Relaxed crystal structures

K2Cu2TiSe4 (P42/mcm), relaxed in r2SCAN:
{"group": "P4_2/mcm", "cell": {"a": 5.735, "c": 13.427}, "sites": [["K", "4j", 0.2545, 0.2545, 0.5], ["Ti", "2b", 0, 0, 0.25], ["Cu", "4e", 0, 0.5, 0.25], ["Se", "8o", 0.243, 0.243, 0.1476]]}

K2TiSe3 (Cmc21), relaxed in r2SCAN:
{"group": "Cmc2_1", "cell": {"a": 12.182, "b": 8.698, "c": 6.84}, "sites": [["K", "8b", 0.1587, 0.6678, 0.225], ["Ti", "4a", 0, 0.0858, 0.2394], ["Se", "8b", 0.1406, 0.0071, -0.0168], ["Se", "4a", 0, 0.3537, 0.258]]}

K2Cu2TiSe4 (P222), relaxed in r2SCAN:
{"group": "P222", "cell": {"a": 5.727, "b": 5.665, "c": 13.527}, "sites": [["K", "4u", 0.2572, 0.7467, 0.2492], ["Ti", "1a", 0, 0, 0], ["Cu", "1b", 0.5, 0, 0], ["Cu", "1c", 0, 0.5, 0], ["Ti", "1d", 0, 0, 0.5], ["Cu", "1f", 0.5, 0, 0.5], ["Cu", "1h", 0.5, 0.5, 0.5], ["Se", "4u", 0.2433, 0.244, 0.1024], ["Se", "4u", 0.244, 0.244, 0.3965]]}

CsCuSe (Cmcm), relaxed in r2SCAN:
{"group": "Cmcm", "cell": {"a": 5.538, "b": 15.483, "c": 5.143}, "sites": [["Cs", "4c", 0, 0.357, 0.25], ["Cu", "4a", 0, 0, 0], ["Se", "4c", 0, 0.1207, 0.25]]}

Rb2Cu2TiSe4 (P222), relaxed in r2SCAN:
{"group": "P222", "cell": {"a": 5.78, "b": 5.744, "c": 13.929}, "sites": [["Rb", "4u", 0.2587, 0.7434, 0.2494], ["Ti", "1a", 0, 0, 0], ["Cu", "1b", 0.5, 0, 0], ["Cu", "1c", 0, 0.5, 0], ["Ti", "1d", 0, 0, 0.5], ["Cu", "1f", 0.5, 0, 0.5], ["Cu", "1h", 0.5, 0.5, 0.5], ["Se", "4u", 0.2422, 0.2426, 0.0981], ["Se", "4u", 0.2443, 0.2429, 0.4012]]}
